Relaxed surfaces of LuTaB4 (P6/mmm)

Miller indices refer to the conventional cell with roughly a = 3.1 Å, c = 7.1 Å. A slab's termination, or an adsorbate's site, needn't be the most stable one. Unless it was free, the lattice is the bulk crystal's, which may come from another functional.

A (0001) slab (16 B, 4 Lu and 4 Ta atoms), relaxed in r2SCAN:
24
Lattice="3.118 0 0 0 5.4006 0 0 0 29.3349" pbc="T T F"
Lu 0 0 7.695
B 1.559 0.942 9.444
B 1.559 4.459 9.444
B 0 1.821 9.486
B 0 3.58 9.486
Ta 0 0 11.118
Ta 1.559 2.7 11.16
B 1.559 0.9 12.793
B 0 1.799 12.806
B 0 3.602 12.806
B 1.559 4.5 12.793
Lu 0 0 14.672
Lu 1.559 2.7 14.663
B 1.559 0.902 16.529
B 0 1.8 16.542
B 0 3.601 16.542
B 1.559 4.499 16.529
Ta 0 0 18.175
Ta 1.559 2.7 18.217
B 1.559 0.879 19.849
B 1.559 4.521 19.849
B 0 1.759 19.89
B 0 3.642 19.89
Lu 1.559 2.7 21.64

A (0001) slab (8 B, 2 Lu and 2 Ta atoms), relaxed in r2SCAN with the first 6 atoms held:
12
Lattice="3.118 0 0 -1.559 2.7003 0 0 0 27.4736" pbc="T T F"
B 1.559 0.9 10.945
B 0 1.8 10.945
Lu 0 0 12.806
B 1.559 0.9 14.667
B 0 1.8 14.667
Ta 0 0 16.33
B 1.559 0.9 7.681
B 0 1.8 7.681
Ta 0 0 9.286
B 1.559 0.9 17.995
B 0 1.8 17.995
Lu 0 0 19.81

A (10-12) slab (20 B, 5 Lu and 5 Ta atoms), relaxed in r2SCAN:
30
Lattice="3.118 0 0 0 8.8788 0 0 0 24.6487" pbc="T T F"
B 1.559 3.547 7.74
Lu 0 5.624 7.88
B 0 8.34 7.866
Ta 1.559 1.171 8.177
B 0 3.012 8.231
B 1.559 7.68 8.351
B 0 1.935 9.801
B 1.559 6.542 9.821
Lu 1.559 3.973 10.192
Ta 0 8.383 10.221
B 1.559 1.369 10.487
B 0 5.99 10.533
B 1.559 0.275 11.944
B 0 4.894 12.001
Lu 0 2.309 12.324
Ta 1.559 6.748 12.324
B 0 8.603 12.648
B 1.559 4.342 12.705
B 0 7.507 14.116
B 1.559 3.248 14.162
Ta 0 5.114 14.428
Lu 1.559 0.645 14.456
B 0 2.683 14.848
B 1.559 6.955 14.828
B 1.559 5.817 16.298
B 0 1.605 16.418
Ta 1.559 3.447 16.471
B 0 5.157 16.783
Lu 0 7.872 16.769
B 1.559 1.071 16.909

A (10-13) slab (48 B, 12 Lu and 12 Ta atoms), relaxed in r2SCAN:
72
Lattice="3.118 0 0 0 21.4747 0 0 0 25.874" pbc="T T F"
Lu 0 0.268 7.57
B 0 2.767 8.024
B 1.559 13.411 8.093
B 1.559 2.041 8.377
B 0 12.681 8.509
Ta 0 15.005 8.629
Ta 1.559 4.373 8.672
B 1.559 6.766 8.699
B 0 17.415 8.694
B 0 6.143 9.08
B 1.559 16.811 9.054
Lu 0 8.755 9.219
Lu 1.559 19.439 9.267
B 1.559 0.591 9.587
B 0 11.313 9.612
B 0 21.359 10.142
B 1.559 10.632 10.162
Ta 0 2.317 10.342
B 0 4.779 10.413
Ta 1.559 13.017 10.371
B 1.559 15.48 10.383
B 1.559 4.082 10.971
B 0 14.797 10.956
Lu 1.559 6.689 11.176
Lu 0 17.412 11.173
B 1.559 9.26 11.318
B 0 19.989 11.331
B 0 8.585 11.911
B 1.559 19.317 11.925
Ta 1.559 0.275 12.051
Ta 0 10.999 12.068
B 1.559 2.716 12.169
B 0 13.446 12.178
B 0 2.029 12.745
B 1.559 12.758 12.756
Lu 0 4.634 12.949
Lu 1.559 15.354 12.925
B 0 7.23 13.118
B 1.559 17.96 13.129
B 1.559 6.542 13.696
B 0 17.273 13.705
Ta 1.559 8.99 13.806
Ta 0 19.714 13.823
B 0 0.672 13.949
B 1.559 11.404 13.963
B 1.559 0 14.542
B 0 10.728 14.556
Lu 1.559 2.576 14.701
Lu 0 13.3 14.698
B 1.559 5.192 14.918
B 0 15.907 14.903
B 0 4.508 15.491
Ta 0 6.972 15.503
B 1.559 15.209 15.461
Ta 1.559 17.671 15.532
B 0 9.357 15.712
B 1.559 20.104 15.732
B 1.559 8.675 16.262
B 0 19.398 16.287
Lu 0 0.55 16.607
Lu 1.559 11.233 16.655
B 0 3.177 16.82
B 1.559 13.845 16.794
B 1.559 2.573 17.18
Ta 1.559 4.983 17.245
B 0 13.223 17.175
Ta 0 15.615 17.202
B 1.559 7.307 17.365
B 0 17.947 17.497
B 0 6.578 17.781
B 1.559 17.222 17.85
Lu 1.559 19.72 18.304

A (11-24) slab (36 B, 9 Lu and 9 Ta atoms), relaxed in r2SCAN:
54
Lattice="5.4006 0 0 0 9.4104 0 0 0 24.7122" pbc="T T F"
Lu 2.7 6.424 7.572
B 1.888 3.848 7.736
B 3.512 3.848 7.736
Ta 2.7 1.626 7.88
B 1.842 8.887 7.91
B 3.558 8.887 7.91
B 0.884 2.793 8.68
B 4.516 2.793 8.68
Lu 0 5.293 8.749
B 0.911 7.736 8.837
B 4.49 7.736 8.837
Ta 0 0.562 8.891
B 1.808 1.827 10.001
B 3.593 1.827 10.001
Lu 2.7 4.283 10.045
B 1.8 6.696 10.043
B 3.6 6.696 10.043
Ta 2.7 8.95 10.106
B 0.893 0.781 11.14
B 4.507 0.781 11.14
Lu 0 3.218 11.164
B 0.901 5.646 11.204
B 4.499 5.646 11.204
Ta 0 7.908 11.18
B 1.796 9.149 12.319
B 3.605 9.149 12.319
Lu 2.7 2.178 12.356
B 1.796 4.619 12.393
B 3.605 4.619 12.393
Ta 2.7 6.884 12.356
Lu 0 1.139 13.548
Ta 0 5.859 13.532
B 0.901 8.122 13.508
B 4.499 8.122 13.508
B 0.893 3.576 13.572
B 4.507 3.576 13.572
Ta 2.7 4.817 14.606
Lu 2.7 0.074 14.667
B 1.808 2.53 14.712
B 3.593 2.53 14.712
B 1.8 7.072 14.669
B 3.6 7.072 14.669
Ta 0 3.795 15.821
B 0.911 6.031 15.875
B 4.49 6.031 15.875
B 0.884 1.564 16.032
B 4.516 1.564 16.032
Lu 0 8.475 15.964
Ta 2.7 2.731 16.832
B 1.842 4.88 16.802
B 3.558 4.88 16.802
B 1.888 0.509 16.976
B 3.512 0.509 16.976
Lu 2.7 7.344 17.14
